Relaxed structures from a DFT study of randomly placed Pd atoms on Al sites in PdAl (P213); 6.2 per 100 lattice sites, or 12% of the Al sites

They can include metastable forms, forms that only their symmetry keeps from distorting, and reference structures, such as a clean host or a free molecule. Many lattices were held, and may come from another functional. Learned potentials proposed many of the starting structures, and made any amorphous part.

A periodic cell (84 Al and 108 Pd atoms), relaxed in PBEsol with the lattice free:
192
Lattice="0.0224 -9.7459 -9.7342 0.0793 -9.7469 9.7354 -14.5565 0.0763 -0.0427" pbc="T T T"
Pd -4.036 -9.143 -8.974
Pd -13.832 -9.003 -9.019
Al -11.359 -8.914 -8.103
Al -6.416 -8.9 -8.129
Pd -5.524 -11.418 -8.005
Al -1.67 -9.036 -7.948
Pd -12.801 -10.423 -6.618
Pd -7.917 -10.303 -6.649
Al -13.733 -8.048 -6.583
Al -8.943 -7.967 -6.646
Pd -3.987 -7.984 -6.563
Pd -3.077 -10.631 -6.501
Pd -6.587 -7.902 -5.782
Pd -11.388 -12.796 -5.733
Al -10.36 -10.504 -5.744
Al -5.387 -5.71 -5.686
Pd -6.416 -12.685 -5.601
Al -0.673 -10.566 -5.581
Al -5.513 -10.245 -5.637
Pd -1.472 -8.139 -5.581
Pd -11.365 -7.987 -5.635
Al -0.734 -5.623 -5.575
Pd -1.632 -12.925 -5.526
Pd -9.022 -8.918 -4.274
Pd -13.88 -13.842 -4.152
Al -7.895 -11.158 -4.169
Pd -13.725 -9.017 -4.169
Al -7.946 -6.559 -4.152
Pd -3.109 -6.535 -4.156
Pd -8.995 -4.233 -4.187
Pd -3.967 -13.89 -4.105
Pd -8.731 -13.556 -4.101
Al -12.765 -11.457 -4.133
Pd -3.871 -9.123 -4.119
Al -12.829 -6.51 -4.134
Pd -13.82 -4.121 -4.104
Al -3.103 -11.509 -3.941
Al -6.376 -13.86 -3.308
Pd -11.291 -13.824 -3.253
Pd -5.543 -11.42 -3.266
Pd -6.474 -8.886 -3.269
Al -6.594 -3.891 -3.275
Pd -5.574 -16.251 -3.159
Pd -10.32 -11.28 -3.23
Al -11.315 -8.909 -3.229
Al -1.535 -8.936 -3.173
Pd -10.383 -6.54 -3.184
Pd -5.61 -6.297 -3.174
Al -1.727 -4.217 -3.196
Al -11.349 -4.069 -3.207
Al -1.646 -13.857 -3.059
Pd -0.615 -11.475 -3.089
Pd -0.591 -6.592 -3.106
Al -4.126 -7.985 -1.858
Al -8.844 -17.707 -1.753
Pd -12.775 -10.377 -1.813
Al -8.851 -8.064 -1.784
Pd -7.983 -5.518 -1.782
Al -8.903 -3.049 -1.831
Pd -12.865 -15.395 -1.693
Pd -3.014 -15.434 -1.661
Pd -7.959 -15.231 -1.696
Al -13.587 -12.886 -1.691
Al -8.984 -12.894 -1.706
Pd -8.059 -10.463 -1.668
Pd -2.986 -10.325 -1.691
Al -13.747 -8.002 -1.691
Pd -12.814 -5.535 -1.725
Al -13.807 -3.152 -1.707
Pd -3.996 -12.844 -1.601
Pd -3.165 -5.572 -1.594
Al -4.099 -3.221 -1.65
Al -5.548 -10.483 -0.941
Pd -11.328 -17.749 -0.752
Pd -6.528 -17.666 -0.759
Al -10.436 -15.309 -0.834
Al -5.438 -15.248 -0.849
Pd -6.598 -12.857 -0.79
Pd -11.372 -7.975 -0.753
Al -10.445 -5.586 -0.812
Al -5.64 -5.556 -0.77
Pd -11.408 -3.101 -0.772
Al -0.7 -15.454 -0.72
Pd -11.274 -12.933 -0.698
Al -10.511 -10.5 -0.707
Al -0.602 -10.504 -0.69
Pd -6.537 -7.987 -0.731
Pd -1.678 -7.987 -0.731
Al -0.717 -5.639 -0.72
Pd -1.681 -3.223 -0.679
Pd -6.537 -3.074 -0.717
Al -0.747 -0.817 -0.722
Pd -1.55 -17.854 -0.627
Pd -1.453 -12.936 -0.644
Pd -8.958 -4.117 0.522
Pd -13.729 -13.989 0.618
Al -3.18 -11.448 0.623
Pd -4.114 -8.991 0.626
Al -8.078 -6.538 0.622
Pd -8.873 -18.69 0.66
Al -12.808 -16.314 0.738
Al -7.971 -16.199 0.7
Pd -12.915 -11.372 0.723
Al -8.02 -11.4 0.695
Pd -9.002 -8.963 0.688
Pd -13.842 -8.807 0.744
Pd -13.793 -4.093 0.714
Al -12.888 -1.628 0.703
Al -3.136 -16.428 0.799
Pd -3.921 -13.95 0.815
Pd -8.968 -13.844 0.756
Al -12.837 -6.452 0.754
Al -3.171 -6.545 0.764
Pd -4.158 -4.147 0.781
Al -3.148 -1.751 0.822
Al -8.042 -1.662 0.807
Pd -10.491 -1.557 1.548
Pd -5.542 -16.212 1.573
Al -6.432 -13.828 1.559
Pd -5.528 -11.435 1.612
Al -11.397 -8.984 1.631
Al -6.479 -8.989 1.575
Pd -5.607 -6.582 1.564
Pd -10.364 -16.253 1.65
Al -11.437 -13.684 1.734
Pd -0.883 -11.303 1.701
Al -1.713 -8.921 1.667
Pd -10.432 -6.555 1.691
Al -1.642 -4.124 1.72
Al -11.232 -4.038 1.657
Pd -0.691 -1.755 1.744
Pd -0.624 -16.379 1.756
Al -1.4 -13.793 1.77
Pd -10.344 -11.413 1.755
Pd -0.698 -6.569 1.761
Al -6.569 -4.071 1.771
Pd -8.069 -5.685 2.935
Pd -7.983 -10.396 3.001
Pd -8.886 -3.121 3.038
Pd -12.755 -15.376 3.148
Pd -7.903 -15.279 3.1
Pd -2.934 -15.224 3.078
Al -3.992 -12.89 3.135
Pd -13.738 -12.801 3.085
Pd -3.177 -10.424 3.127
Al -4.124 -7.99 3.122
Pd -12.773 -10.284 3.242
Al -13.763 -7.95 3.217
Al -8.94 -8.022 3.214
Pd -3.053 -5.619 3.164
Pd -12.771 -5.504 3.157
Al -4.096 -3.292 3.248
Al -13.778 -3.153 3.172
Al -8.813 -12.854 3.26
Al -10.359 -15.348 4.043
Pd -6.366 -13.033 3.989
Pd -6.516 -8.155 4.014
Pd -5.632 -5.562 4.048
Al -5.701 -10.591 4.11
Al -10.339 -10.465 4.15
Al -0.716 -10.532 4.105
Pd -11.355 -7.918 4.141
Pd -11.237 -12.873 4.176
Pd -1.695 -12.878 4.209
Pd -1.702 -8.048 4.171
Al -0.729 -5.662 4.164
Al -10.309 -5.422 4.221
Pd -4.151 -9.049 5.41
Al -12.89 -11.425 5.529
Pd -8.022 -6.402 5.459
Pd -4.081 -13.757 5.603
Pd -7.913 -11.427 5.567
Al -3.101 -11.362 5.618
Pd -13.854 -8.948 5.582
Pd -8.974 -8.933 5.595
Al -12.832 -6.41 5.619
Al -3.25 -6.591 5.669
Al -11.382 -8.949 6.491
Al -6.49 -8.932 6.501
Pd -0.679 -11.507 6.598
Pd -10.47 -11.381 6.555
Pd -5.399 -11.371 6.647
Al -1.749 -8.985 6.616
Pd -10.45 -6.622 6.592
Pd -0.717 -6.645 6.6
Pd -4.047 -8.188 7.946
Pd -12.818 -10.434 7.971
Al -13.768 -8.055 8.038
Pd -3.007 -10.643 8.105
Pd -7.908 -10.373 8.111
Al -10.396 -10.426 8.9
Al -5.489 -10.369 8.96

A periodic cell (84 Al and 108 Pd atoms), relaxed in PBEsol with the lattice free:
192
Lattice="4.819 -9.7015 4.8632 14.5917 4.8807 -0.0749 -0.0583 4.8311 14.6082" pbc="T T T"
Pd 5.574 0.721 0.652
Al 11.419 3.214 0.707
Al 3.181 0.749 1.606
Al 8.012 0.813 1.582
Al 12.916 0.799 1.554
Pd 9.014 3.169 1.632
Pd 13.895 3.192 1.567
Pd 4.163 -1.707 1.68
Al 5.68 -3.211 3.136
Pd 1.715 -0.729 3.087
Pd 6.562 -0.692 3.113
Pd 16.273 -0.681 3.099
Pd 11.475 -0.598 3.089
Al 10.484 1.701 3.09
Al 15.366 1.713 3.08
Pd 11.459 4.147 3.079
Pd 10.326 -3.058 3.2
Al 5.537 1.731 3.152
Pd 12.921 1.8 3.923
Al 8.894 -5.438 3.985
Al 4.107 -0.786 4.048
Al 8.967 -0.818 4.042
Pd 8.039 1.676 3.99
Al 9.055 4.044 4.045
Al 13.866 4.157 3.955
Al 4.063 -5.595 4.126
Pd 3.179 -3.136 4.103
Pd 12.936 -3.107 4.101
Pd 3.093 1.612 4.069
Pd 17.674 -3.067 4.157
Al 13.786 -0.646 4.158
Pd 7.872 -3.125 4.366
Pd 10.427 0.703 5.426
Pd 5.519 -9.001 5.543
Al 11.314 -1.722 5.526
Al 1.708 -1.633 5.549
Pd 5.44 0.732 5.494
Pd 0.734 0.759 5.542
Pd 15.418 0.825 5.485
Al 11.349 -6.555 5.601
Al 6.46 -6.53 5.61
Pd 10.43 -4.197 5.647
Pd 5.548 -4.12 5.602
Pd 15.244 -4.09 5.567
Al 16.181 -1.626 5.572
Al 6.552 3.101 5.602
Al 11.469 3.096 5.583
Al 6.526 -1.523 5.685
Pd 13.924 3.29 6.328
Pd 8.936 -6.575 6.407
Al 3.164 -4.11 6.519
Al 12.83 -4.079 6.525
Al 17.724 -4.07 6.465
Pd 13.811 -1.756 6.544
Pd 8.917 -1.689 6.514
Al 3.158 0.774 6.517
Pd 12.925 0.813 6.466
Pd 9.028 3.269 6.464
Al 12.957 5.61 6.524
Pd 4.064 -6.56 6.589
Pd 4.124 -1.703 6.551
Pd 7.92 0.829 6.562
Pd 4.181 3.096 6.658
Al 8.155 -4.14 6.762
Pd 11.287 -0.758 7.87
Pd 1.746 -0.71 7.895
Pd 16.169 -0.666 7.946
Al 10.345 1.569 7.891
Pd 11.375 4.076 7.938
Al 5.559 -8.046 8.008
Pd 11.507 -5.673 7.981
Pd 6.431 -5.594 7.982
Al 15.332 -3.163 8.025
Al 0.752 1.616 8.034
Al 5.704 1.576 8
Pd 6.602 4.074 8.037
Al 5.533 -3.211 8.056
Al 15.146 1.787 8.052
Pd 10.359 -3.235 8.183
Pd 6.456 -0.822 8.155
Pd 3.114 -3.254 8.884
Pd 12.983 -3.284 8.938
Pd 17.709 -3.132 8.949
Al 13.621 -0.801 8.916
Al 8.979 4.032 8.906
Pd 12.998 6.563 8.862
Al 4.023 -5.632 8.985
Pd 9.004 -5.606 8.976
Al 8.99 -0.877 8.977
Al 3.977 -0.847 9.045
Pd 12.685 1.568 9.024
Pd 3.147 1.675 8.997
Pd 13.887 4.001 8.963
Al 4.076 4.059 8.957
Pd 7.849 -3.138 9.115
Pd 7.994 1.682 9.112
Al 6.584 -6.487 10.421
Pd 15.345 -4.143 10.428
Pd 11.408 -1.688 10.415
Al 16.244 -1.664 10.422
Pd 15.159 0.646 10.357
Al 11.367 3.183 10.394
Pd 16.212 3.187 10.384
Pd 10.375 5.499 10.409
Pd 15.339 5.73 10.444
Pd 5.515 -4.157 10.463
Pd 5.507 0.696 10.456
Pd 10.325 0.787 10.456
Al 6.481 3.135 10.483
Al 1.667 3.191 10.463
Al 6.48 -1.683 10.56
Pd 10.493 -4.177 10.708
Al 17.648 0.867 11.247
Al 12.862 5.636 11.23
Al 7.931 5.679 11.323
Al 8.045 -4.173 11.403
Al 12.913 -4.035 11.374
Pd 18.703 -1.633 11.379
Al 3.097 0.662 11.404
Al 7.99 0.74 11.424
Al 12.794 0.66 11.366
Pd 4.078 3.099 11.432
Pd 8.955 3.186 11.406
Pd 13.929 7.95 11.409
Pd 4.153 -1.725 11.494
Pd 8.892 -1.705 11.521
Pd 13.924 -1.714 11.459
Pd 13.692 3.11 11.458
Pd 16.239 -0.622 12.758
Al 15.27 1.728 12.797
Pd 6.506 4.145 12.842
Pd 11.386 4.169 12.822
Al 10.445 6.57 12.771
Pd 6.489 -5.606 12.874
Al 5.578 -3.224 12.916
Pd 6.53 -0.712 12.926
Pd 11.368 -0.627 12.911
Al 5.562 1.667 12.902
Al 10.432 1.72 12.881
Pd 1.662 4.117 12.871
Pd 16.21 4.154 12.93
Al 15.305 6.528 12.891
Al 10.51 -3.075 12.997
Al 15.401 -3.135 12.956
Pd 17.676 1.749 13.695
Al 8.903 4.171 13.733
Al 13.719 9.028 13.67
Pd 12.936 -3.217 13.781
Al 4.034 -0.77 13.843
Pd 7.983 1.74 13.771
Pd 12.799 1.733 13.846
Al 4.054 4.084 13.813
Al 13.757 4.102 13.797
Pd 7.939 6.574 13.801
Pd 12.821 6.585 13.773
Pd 7.957 -3.142 13.868
Al 13.756 -0.804 13.899
Al 18.501 -0.695 13.9
Pd 3.101 1.697 13.871
Al 8.932 -0.723 13.975
Pd 10.402 5.633 15.202
Pd 10.31 -4.238 15.28
Pd 5.588 -4.115 15.278
Pd 11.247 -1.719 15.339
Pd 16.214 -1.674 15.298
Pd 5.444 0.727 15.267
Pd 15.088 0.814 15.254
Pd 10.382 0.893 15.258
Al 6.507 3.129 15.33
Al 16.219 3.112 15.336
Al 1.623 3.161 15.313
Pd 15.254 5.566 15.263
Al 6.452 -1.602 15.376
Al 11.339 3.236 15.359
Pd 8.912 3.361 16.13
Pd 17.622 0.722 16.217
Al 7.964 -4.126 16.267
Pd 8.763 -1.74 16.348
Pd 4.045 -1.639 16.291
Al 3.103 0.751 16.272
Al 12.689 0.777 16.278
Pd 13.788 3.179 16.302
Pd 13.708 -1.64 16.355
Pd 7.911 0.872 16.394
Al 5.411 -3.249 17.724
Al 10.371 -3.14 17.698
Al 15.313 1.669 17.713
Pd 6.373 -0.831 17.832
Pd 11.299 -0.73 17.875
Pd 16.074 -0.742 17.852
Pd 7.878 -3.157 18.71
Al 13.692 -0.738 18.714

A periodic cell (84 Al and 108 Pd atoms), relaxed in PBEsol with the lattice free:
192
Lattice="0.0038 -9.688 -9.7096 0.039 -9.738 9.7598 -14.5918 -4.8244 -0.014" pbc="T T T"
Pd -13.996 -13.787 -9.038
Al -3.177 -11.409 -8.996
Al -1.757 -8.819 -8.061
Pd -11.5 -13.686 -8.033
Pd -0.738 -11.373 -7.971
Pd -5.544 -11.337 -8.04
Al -9.022 -12.954 -6.643
Al -13.739 -12.909 -6.557
Al -4.17 -12.893 -6.552
Pd -8.016 -10.444 -6.568
Pd -3.172 -10.379 -6.576
Pd -12.997 -15.321 -6.478
Pd -8.118 -15.31 -6.43
Al -10.548 -15.304 -5.695
Al -5.682 -15.286 -5.708
Pd -6.6 -8.13 -5.667
Pd -6.63 -12.826 -5.556
Al -5.596 -10.458 -5.649
Al -10.455 -10.445 -5.615
Al -0.832 -10.449 -5.575
Pd -1.721 -7.954 -5.56
Pd -11.571 -17.696 -5.521
Pd -11.43 -12.807 -5.489
Pd -1.765 -12.849 -5.539
Pd -4.164 -13.899 -4.25
Pd -8.999 -8.931 -4.153
Pd -4.145 -8.889 -4.186
Pd -13.924 -18.668 -4.082
Al -3.167 -16.251 -4.092
Al -12.999 -16.207 -4.082
Pd -13.902 -13.813 -4.129
Pd -9.008 -13.807 -4.125
Al -12.921 -11.361 -4.091
Al -8.081 -11.351 -4.131
Pd -13.72 -8.931 -4.15
Al -8.105 -16.292 -4.032
Al -3.257 -11.391 -4.035
Al -3.182 -6.391 -4.015
Pd -10.546 -16.166 -3.26
Pd -5.571 -16.283 -3.161
Al -11.405 -13.778 -3.172
Al -6.434 -13.731 -3.179
Pd -10.448 -11.402 -3.194
Pd -5.653 -11.276 -3.226
Al -1.712 -8.961 -3.185
Al -6.521 -8.841 -3.211
Al -11.412 -18.559 -3.097
Pd -0.687 -16.268 -3.129
Al -1.771 -13.791 -3.111
Pd -0.776 -11.425 -3.097
Al -11.328 -8.959 -3.093
Pd -0.702 -6.671 -3.104
Pd -1.644 -4.123 -3.083
Pd -5.544 -6.48 -3.007
Pd -7.939 -15.105 -1.755
Pd -7.972 -10.297 -1.822
Pd -8.007 -5.523 -1.756
Pd -12.888 -20.099 -1.655
Pd -3.065 -15.419 -1.719
Pd -12.9 -15.272 -1.699
Pd -4.049 -12.9 -1.73
Pd -12.949 -10.411 -1.729
Pd -3.16 -10.347 -1.693
Al -13.881 -8.016 -1.741
Al -8.978 -7.976 -1.7
Al -13.864 -17.737 -1.641
Al -4.025 -17.738 -1.605
Al -13.818 -12.888 -1.639
Al -4.114 -8.048 -1.621
Pd -4.092 -3.182 -1.59
Pd -7.993 -20.093 -1.461
Pd -9.004 -17.56 -1.513
Al -8.984 -12.672 -1.5
Pd -3.183 -5.725 -1.515
Al -5.498 -20.271 -0.785
Pd -1.593 -17.813 -0.79
Al -10.416 -15.381 -0.82
Al -5.451 -15.254 -0.787
Al -0.756 -5.596 -0.782
Al -10.527 -5.499 -0.779
Al -10.444 -20.036 -0.744
Pd -6.394 -17.753 -0.73
Pd -11.43 -12.967 -0.711
Pd -6.545 -12.919 -0.743
Al -5.675 -10.542 -0.732
Al -0.763 -10.495 -0.711
Pd -1.672 -8.043 -0.663
Pd -11.504 -7.857 -0.742
Pd -6.538 -7.935 -0.716
Pd -11.546 -17.683 -0.646
Al -0.768 -15.435 -0.632
Pd -1.593 -12.942 -0.625
Pd -10.455 -10.408 -0.632
Al -5.621 -5.433 -0.641
Pd -1.581 -3.153 -0.573
Pd -9.014 -4.038 0.54
Al -8.076 -16.287 0.612
Pd -4.119 -18.805 0.727
Pd -9.007 -13.879 0.732
Pd -13.846 -13.827 0.744
Al -3.186 -11.436 0.692
Al -12.79 -11.323 0.705
Pd -8.035 -11.223 0.701
Pd -4.168 -9.058 0.748
Pd -13.786 -8.956 0.718
Pd -8.908 -8.633 0.655
Al -12.792 -21.161 0.824
Pd -13.835 -18.749 0.772
Al -12.932 -16.209 0.774
Al -3.151 -6.628 0.845
Al -12.903 -6.385 0.786
Al -7.958 -6.325 0.831
Al -7.925 -21.164 0.861
Pd -8.929 -18.724 0.891
Pd -3.087 -16.299 0.878
Pd -4.096 -13.804 0.879
Pd -3.921 -4.198 0.868
Pd -5.722 -16.229 1.574
Al -11.238 -8.922 1.639
Pd -10.476 -6.473 1.613
Pd -6.528 -4.182 1.617
Pd -10.349 -20.993 1.717
Al -6.486 -18.675 1.662
Al -11.384 -18.648 1.712
Pd -10.44 -16.285 1.698
Al -1.646 -13.918 1.718
Al -11.372 -13.801 1.692
Al -6.56 -13.788 1.654
Pd -0.703 -11.468 1.732
Al -6.659 -9.038 1.697
Al -1.654 -9.01 1.698
Pd -5.535 -6.722 1.741
Pd -0.652 -6.582 1.705
Pd -5.504 -11.441 1.758
Al -1.563 -4.134 1.756
Pd -0.556 -16.283 1.885
Pd -10.463 -11.425 1.865
Al -4.105 -17.578 3.14
Pd -8.083 -15.324 3.063
Pd -12.841 -10.379 3.137
Pd -12.802 -20.131 3.214
Al -8.947 -17.761 3.228
Al -13.773 -17.744 3.209
Pd -12.845 -15.276 3.152
Al -8.898 -12.862 3.202
Al -13.767 -12.849 3.17
Pd -3.124 -10.491 3.169
Pd -9.084 -8.129 3.243
Al -4.092 -8.117 3.229
Al -13.892 -8.033 3.204
Pd -3.119 -5.638 3.181
Al -4.072 -12.955 3.262
Pd -7.93 -10.527 3.308
Pd -2.997 -15.233 3.365
Pd -6.486 -12.907 4.046
Pd -5.566 -15.427 4.149
Al -10.465 -15.328 4.086
Pd -1.616 -12.832 4.112
Al -5.584 -10.501 4.149
Al -0.71 -10.462 4.099
Pd -1.669 -8.02 4.131
Al -0.731 -5.625 4.123
Pd -11.378 -17.713 4.179
Pd -11.39 -12.821 4.162
Al -10.382 -10.374 4.17
Pd -6.515 -8.065 4.199
Al -0.681 -15.284 4.301
Pd -8.982 -13.96 5.531
Pd -13.807 -13.808 5.54
Al -12.83 -16.213 5.634
Al -7.879 -16.221 5.561
Pd -4.095 -13.766 5.637
Al -12.918 -11.328 5.601
Pd -4.074 -9.019 5.614
Al -3.033 -11.488 5.748
Pd -7.998 -11.489 5.789
Pd -9.021 -8.978 5.774
Al -11.363 -13.796 6.514
Al -6.478 -13.751 6.454
Pd -5.461 -11.34 6.518
Al -1.61 -8.966 6.512
Pd -10.373 -16.256 6.576
Pd -10.57 -11.318 6.583
Pd -0.609 -11.333 6.567
Al -6.586 -9.021 6.58
Al -8.944 -12.812 7.9
Pd -12.847 -15.25 8.007
Al -13.771 -12.873 8.028
Pd -3.051 -10.411 8.021
Pd -11.357 -12.787 8.887
Pd -6.637 -12.826 8.864
Al -0.693 -10.523 8.993
